Relaxed structures: F-43m InP(100) on Pm-3m SrTiO3(100)

4 cells of InP(100) on 5 of SrTiO3(100), with [01-1] along [012]; the film is strained by +4.8% and +4.8% in the plane and −5.9% along its normal. The learned potential PET-MAD placed the film on the substrate, for up to three pairs of terminations. DFT then relaxed up to 6 Å on each side of the interface, with the rest of the substrate held and the rest of the film rigid, and the same atoms of each slab alone.

The strained slab of F-43m InP(100) alone (32 In and 32 P atoms), relaxed in r2SCAN+rVV10:
64
Lattice="3.902 7.804 0 -7.804 3.902 0 0 0 33.6" pbc="T T F"
In -4.797 2.93 6.811
In 1.056 4.882 6.811
P -0.015 2.742 6.968
P -3.728 5.071 6.97
P 2.126 7.022 6.969
P -1.966 8.594 6.97
In -1.871 3.905 8.459
In -5.775 5.856 8.458
In 0.079 7.807 8.459
In -3.823 9.758 8.459
P -2.845 1.953 9.874
P -6.748 3.905 9.874
P -0.896 5.855 9.874
P -4.796 7.806 9.873
In -0.895 0.977 11.262
In -4.797 2.928 11.262
In 1.056 4.879 11.262
In -2.846 6.83 11.262
P 0.081 2.928 12.647
P -3.821 4.879 12.647
P 2.032 6.83 12.647
P -1.87 8.781 12.647
In -1.87 3.904 14.032
In -5.772 5.855 14.032
In 0.081 7.806 14.032
In -3.821 9.757 14.032
P -2.846 1.953 15.417
P -6.748 3.904 15.417
P -0.895 5.855 15.417
P -4.797 7.806 15.417
In -0.895 0.977 16.802
In -4.797 2.928 16.802
In 1.056 4.879 16.802
In -2.846 6.83 16.802
P 0.081 2.928 18.186
P -3.821 4.879 18.186
P 2.032 6.83 18.186
P -1.87 8.781 18.186
In -1.87 3.904 19.571
In -5.772 5.855 19.571
In 0.081 7.806 19.571
In -3.821 9.757 19.571
P -2.846 1.953 20.956
P -6.748 3.904 20.956
P -0.895 5.855 20.956
P -4.797 7.806 20.956
In -0.895 0.977 22.341
In -4.797 2.928 22.341
In 1.056 4.879 22.341
In -2.846 6.83 22.341
P 0.08 2.925 23.722
P -3.819 4.882 23.724
P 2.034 6.833 23.724
P -1.871 8.778 23.722
In -1.867 3.907 25.125
In -5.771 5.858 25.126
In 0.082 7.809 25.126
In -3.818 9.76 25.125
P -3.025 2.047 26.592
P -6.55 3.812 26.595
P -0.697 5.762 26.595
P -4.976 7.9 26.592
In -0.889 0.971 26.733
In -2.84 6.824 26.733

The interface (32 In, 75 O, 32 P, 25 Sr and 25 Ti atoms), relaxed in r2SCAN+rVV10:
189
Lattice="3.902 7.804 0 -7.804 3.902 0 0 0 53.76" pbc="T T F"
Ti -2.012 1.905 6.945
O -3.856 1.979 6.858
O 0.046 1.979 6.858
O -5.815 3.936 6.852
O -1.913 3.936 6.852
Ti -5.914 5.807 6.945
Ti -2.012 5.807 6.945
Ti 1.89 5.807 6.945
O -3.856 5.881 6.858
O 0.046 5.881 6.858
O -5.815 7.838 6.852
O -1.913 7.838 6.852
O 1.989 7.838 6.852
Ti -2.012 9.709 6.945
O -3.856 9.783 6.858
Sr -3.937 3.886 8.686
Sr -0.035 3.886 8.686
Sr -3.937 7.788 8.686
Sr -0.035 7.788 8.686
Sr 3.867 7.788 8.686
O -1.932 1.957 8.786
O -5.834 5.859 8.786
O -1.932 5.859 8.786
O 1.97 5.859 8.786
O -1.932 9.761 8.786
O -3.88 1.952 10.736
O 0.022 1.952 10.736
O -5.825 3.902 10.737
O -1.923 3.902 10.737
O -3.88 5.854 10.736
O 0.022 5.854 10.736
O -5.825 7.804 10.737
O -1.923 7.804 10.737
O 1.979 7.804 10.737
O -3.88 9.755 10.736
Ti -1.994 1.948 10.754
Ti -5.896 5.85 10.754
Ti -1.994 5.85 10.754
Ti 1.908 5.85 10.754
Ti -1.994 9.752 10.754
Sr 0 0 12.676
O -1.951 1.951 12.676
Sr -3.902 3.902 12.676
Sr 0 3.902 12.676
O -5.853 5.853 12.676
O -1.951 5.853 12.676
O 1.951 5.853 12.676
Sr -3.902 7.804 12.676
Sr 0 7.804 12.676
O -1.951 9.755 12.676
O -3.902 1.951 14.627
Ti -1.951 1.951 14.627
O 0 1.951 14.627
O -5.853 3.902 14.627
O -1.951 3.902 14.627
O 1.951 3.902 14.627
Ti -5.853 5.853 14.627
O -3.902 5.853 14.627
Ti -1.951 5.853 14.627
O 0 5.853 14.627
Ti 1.951 5.853 14.627
O -1.951 7.804 14.627
O 1.951 7.804 14.627
O -3.902 9.755 14.627
Ti -1.951 9.755 14.627
Sr 0 0 16.578
O -1.951 1.951 16.578
Sr -3.902 3.902 16.578
Sr 0 3.902 16.578
O -5.853 5.853 16.578
O -1.951 5.853 16.578
O 1.951 5.853 16.578
Sr -3.902 7.804 16.578
Sr 0 7.804 16.578
O -1.951 9.755 16.578
O -3.902 1.951 18.529
Ti -1.951 1.951 18.529
O 0 1.951 18.529
O -5.853 3.902 18.529
O -1.951 3.902 18.529
O 1.951 3.902 18.529
Ti -5.853 5.853 18.529
O -3.902 5.853 18.529
Ti -1.951 5.853 18.529
O 0 5.853 18.529
Ti 1.951 5.853 18.529
O -1.951 7.804 18.529
O 1.951 7.804 18.529
O -3.902 9.755 18.529
Ti -1.951 9.755 18.529
Sr 0.001 0.035 20.444
O -1.969 1.874 20.447
Sr -3.888 3.928 20.437
Sr -0.016 3.878 20.437
O -5.853 5.853 20.427
O -1.931 5.929 20.447
Sr -3.904 7.771 20.444
Sr -0.001 7.805 20.447
O 2.043 5.889 20.529
O -2.042 9.719 20.529
O -5.848 3.905 22.344
O -1.951 3.901 22.302
O 1.95 3.899 22.345
O -0.018 1.921 22.383
O -3.882 5.884 22.381
O 0.031 5.882 22.372
O -0.029 9.724 22.372
Ti -1.986 1.927 22.466
Ti 1.955 5.814 22.453
Ti -5.855 5.855 22.45
Ti -1.92 5.881 22.466
Ti -1.959 9.798 22.453
O 1.957 7.753 22.579
O -1.955 7.854 22.578
O -3.9 9.755 22.718
Sr -0.099 3.807 24.113
Sr -3.807 4.002 24.112
Sr 0 0.137 24.334
O -2.03 2.013 24.303
O -1.87 5.79 24.301
O -5.85 5.851 24.282
Sr -3.906 7.672 24.33
Sr -0.002 7.806 24.282
O 1.741 5.529 24.554
O -1.738 10.077 24.554
In 1.315 5.206 26.654
In -1.303 10.397 26.653
P 0.095 3.051 27.121
P -3.983 4.747 27.121
P 2.212 7.328 27.408
P -2.194 8.271 27.406
In -1.944 3.898 28.567
In -5.846 5.849 28.597
In 0.008 7.801 28.813
In -3.893 9.75 28.833
P -2.903 1.997 30.1
P -6.794 3.941 30.114
P -0.983 5.799 30.099
P -4.896 7.756 30.113
In -0.967 0.972 31.495
In -4.869 2.922 31.495
In 0.984 4.873 31.495
In -2.918 6.824 31.495
P 0.008 2.922 32.88
P -3.894 4.873 32.88
P 1.959 6.824 32.88
P -1.943 8.775 32.88
In -1.943 3.898 34.265
In -5.845 5.849 34.265
In 0.008 7.8 34.265
In -3.894 9.751 34.265
P -2.918 1.947 35.65
P -6.82 3.898 35.65
P -0.967 5.849 35.65
P -4.869 7.8 35.65
In -0.967 0.972 37.035
In -4.869 2.922 37.035
In 0.984 4.873 37.035
In -2.918 6.824 37.035
P 0.008 2.922 38.419
P -3.894 4.873 38.419
P 1.959 6.824 38.419
P -1.943 8.775 38.419
In -1.943 3.898 39.804
In -5.845 5.849 39.804
In 0.008 7.8 39.804
In -3.894 9.751 39.804
P -2.918 1.947 41.189
P -6.82 3.898 41.189
P -0.967 5.849 41.189
P -4.869 7.8 41.189
In -0.967 0.972 42.574
In -4.869 2.922 42.574
In 0.984 4.873 42.574
In -2.918 6.824 42.574
P 0.008 2.92 43.955
P -3.891 4.877 43.957
P 1.962 6.828 43.957
P -1.943 8.773 43.955
In -1.939 3.901 45.358
In -5.844 5.852 45.359
In 0.009 7.803 45.359
In -3.89 9.754 45.358
P -3.097 2.042 46.825
P -6.622 3.806 46.828
P -0.769 5.757 46.828
P -5.048 7.895 46.825
In -0.961 0.965 46.966
In -2.912 6.818 46.966

The interface (32 In, 75 O, 32 P, 25 Sr and 25 Ti atoms), relaxed in r2SCAN+rVV10:
189
Lattice="3.902 7.804 0 -7.804 3.902 0 0 0 56" pbc="T T F"
O -1.954 1.948 7.359
O -5.856 5.85 7.359
O -1.954 5.85 7.359
O 1.948 5.85 7.359
O -1.954 9.752 7.359
Sr -7.8 3.904 7.568
Sr -3.898 3.904 7.568
Sr 0.004 3.904 7.568
Sr -3.898 7.806 7.568
Sr 0.004 7.806 7.568
O -0.001 1.949 9.305
Ti -1.95 1.952 9.26
O -5.854 3.9 9.304
O -1.952 3.9 9.304
O 1.95 3.9 9.304
Ti -5.852 5.854 9.26
O -3.903 5.851 9.305
Ti -1.95 5.854 9.26
O -0.001 5.851 9.305
Ti 1.952 5.854 9.26
O -1.952 7.802 9.304
O 1.95 7.802 9.304
O -3.903 9.753 9.305
Ti -1.95 9.756 9.26
O -0.001 9.753 9.305
O -1.952 1.949 11.271
Sr -7.802 3.903 11.313
Sr -3.9 3.903 11.313
Sr 0.002 3.903 11.313
O -5.854 5.851 11.271
O -1.952 5.851 11.271
O 1.95 5.851 11.271
Sr -3.9 7.805 11.313
Sr 0.002 7.805 11.313
O -1.952 9.753 11.271
O -3.902 1.951 13.206
Ti -1.951 1.951 13.206
O 0 1.951 13.206
O -5.853 3.902 13.206
O -1.951 3.902 13.206
O 1.951 3.902 13.206
Ti -5.853 5.853 13.206
O -3.902 5.853 13.206
Ti -1.951 5.853 13.206
O 0 5.853 13.206
Ti 1.951 5.853 13.206
O -1.951 7.804 13.206
O 1.951 7.804 13.206
O -3.902 9.755 13.206
Ti -1.951 9.755 13.206
Sr 0 0 15.157
O -1.951 1.951 15.157
Sr -3.902 3.902 15.157
Sr 0 3.902 15.157
O -5.853 5.853 15.157
O -1.951 5.853 15.157
O 1.951 5.853 15.157
Sr -3.902 7.804 15.157
Sr 0 7.804 15.157
O -1.951 9.755 15.157
O -3.902 1.951 17.108
Ti -1.951 1.951 17.108
O 0 1.951 17.108
O -5.853 3.902 17.108
O -1.951 3.902 17.108
O 1.951 3.902 17.108
Ti -5.853 5.853 17.108
O -3.902 5.853 17.108
Ti -1.951 5.853 17.108
O 0 5.853 17.108
Ti 1.951 5.853 17.108
O -1.951 7.804 17.108
O 1.951 7.804 17.108
O -3.902 9.755 17.108
Ti -1.951 9.755 17.108
Sr 0 0 19.059
O -1.951 1.951 19.059
Sr -3.902 3.902 19.059
Sr 0 3.902 19.059
O -5.853 5.853 19.059
O -1.951 5.853 19.059
O 1.951 5.853 19.059
Sr -3.902 7.804 19.059
Sr 0 7.804 19.059
O -1.951 9.755 19.059
O -5.85 3.898 20.919
O 0 5.856 20.914
Ti -1.972 1.961 21.001
O 0.013 1.951 21.011
O -1.949 3.906 20.994
Ti -5.87 5.834 21.004
O -3.871 5.855 21.037
Ti -1.948 5.852 20.972
Ti 1.916 5.862 20.989
O -5.85 7.79 21.045
O 1.958 7.796 21.003
O -0.001 9.749 21.002
Ti -1.97 9.777 21.001
O -1.95 7.819 21.078
O -3.919 9.748 21.066
O -1.942 1.948 22.927
Sr -3.962 7.771 22.945
Sr 3.845 7.826 22.933
Sr -3.874 3.878 22.961
Sr 0.027 3.882 22.964
O -5.807 5.7 22.962
O -1.765 5.792 22.962
O 1.75 5.854 22.976
Sr -0.018 7.864 22.967
O -1.91 9.961 22.976
O 0.064 1.966 24.724
O -5.738 7.81 24.739
O -2.037 7.822 24.673
O -3.881 1.989 24.829
O -3.849 5.757 24.771
Ti -2.018 5.834 24.793
Ti 1.883 6.018 24.846
O 1.928 7.818 24.782
Ti -2.142 9.685 24.832
O -3.961 9.813 24.784
Ti -1.813 2.046 24.878
O -1.888 3.898 24.905
Ti -5.882 5.705 24.899
O -5.889 3.901 25.344
O -0.006 5.872 25.251
P -5.668 7.674 26.445
P -0.192 9.357 26.465
In -3.276 7.224 27.432
In -0.49 5.842 27.5
In -1.615 1.46 27.636
In -5.253 3.498 27.607
P -2.758 9.422 28.84
P -0.852 3.615 28.908
P 1.093 7.359 28.936
P -4.687 5.544 28.964
In 1.081 2.583 30.295
In 3.082 6.402 30.294
In -0.847 8.421 30.308
In -2.779 4.483 30.356
P 0.136 0.595 31.716
P -3.766 2.546 31.716
P 2.087 4.497 31.716
P -1.815 6.448 31.716
In -1.815 1.571 33.1
In -5.717 3.522 33.1
In 0.136 5.472 33.1
In -3.766 7.423 33.1
P -0.84 3.521 34.485
P -4.742 5.473 34.485
P 1.111 7.423 34.485
P -2.791 9.374 34.485
In 1.111 2.546 35.87
In -2.791 4.497 35.87
In 3.062 6.448 35.87
In -0.84 8.399 35.87
P 0.136 0.595 37.255
P -3.766 2.546 37.255
P 2.087 4.497 37.255
P -1.815 6.448 37.255
In -1.815 1.571 38.64
In -5.717 3.522 38.64
In 0.136 5.472 38.64
In -3.766 7.423 38.64
P -0.84 3.521 40.025
P -4.742 5.473 40.025
P 1.111 7.423 40.025
P -2.791 9.374 40.025
In 1.111 2.546 41.409
In -2.791 4.497 41.409
In 3.062 6.448 41.409
In -0.84 8.399 41.409
P 0.136 0.595 42.794
P -3.766 2.546 42.794
P 2.087 4.497 42.794
P -1.815 6.448 42.794
In -1.841 1.589 44.175
In -5.688 3.511 44.171
In 0.165 5.462 44.171
In -3.792 7.442 44.175
P -0.836 3.528 45.588
P -4.738 5.473 45.586
P 1.115 7.424 45.586
P -2.787 9.381 45.588
In 0.877 2.068 46.867
In -2.545 4.985 46.876
In 3.308 6.936 46.876
In -1.074 7.921 46.867
P 0.117 0.62 48.664
P -1.834 6.473 48.664

The strained slab of F-43m InP(100) alone (32 In and 32 P atoms), relaxed in r2SCAN+rVV10:
64
Lattice="3.902 7.804 0 -7.804 3.902 0 0 0 35.84" pbc="T T F"
P -3.772 2.157 6.518
P -5.761 7.931 6.541
In -2.127 1.786 8.253
In -5.055 3.249 8.254
In 0.794 5.197 8.254
In -4.077 7.631 8.253
P -0.698 3.48 9.569
P -4.554 5.408 9.57
P 1.299 7.36 9.562
P -2.649 9.332 9.561
In -2.637 4.421 10.996
In -6.558 6.335 10.96
In -0.706 8.286 10.958
In -4.588 10.275 10.994
P -3.619 2.453 12.371
P -7.521 4.404 12.371
P -1.668 6.355 12.371
P -5.57 8.306 12.371
In -1.668 1.477 13.756
In -5.57 3.428 13.756
In 0.283 5.379 13.756
In -3.619 7.33 13.756
P -0.693 3.428 15.141
P -4.595 5.379 15.141
P 1.258 7.33 15.141
P -2.644 9.281 15.141
In -2.644 4.404 16.526
In -6.546 6.355 16.526
In -0.693 8.306 16.526
In -4.595 10.257 16.526
P -3.619 2.453 17.911
P -7.521 4.404 17.911
P -1.668 6.355 17.911
P -5.57 8.306 17.911
In -1.668 1.477 19.295
In -5.57 3.428 19.295
In 0.283 5.379 19.295
In -3.619 7.33 19.295
P -0.693 3.428 20.68
P -4.595 5.379 20.68
P 1.258 7.33 20.68
P -2.644 9.281 20.68
In -2.644 4.404 22.065
In -6.546 6.355 22.065
In -0.693 8.306 22.065
In -4.595 10.257 22.065
P -3.619 2.453 23.45
P -7.521 4.404 23.45
P -1.668 6.355 23.45
P -5.57 8.306 23.45
In -1.695 1.495 24.831
In -5.541 3.418 24.827
In 0.311 5.369 24.827
In -3.646 7.348 24.831
P -0.69 3.434 26.243
P -4.591 5.379 26.241
P 1.262 7.33 26.241
P -2.641 9.287 26.243
In -2.398 4.892 27.532
In -6.78 5.877 27.523
In -0.927 7.828 27.523
In -4.349 10.745 27.532
P 0.264 0.527 29.32
P -1.687 6.379 29.32
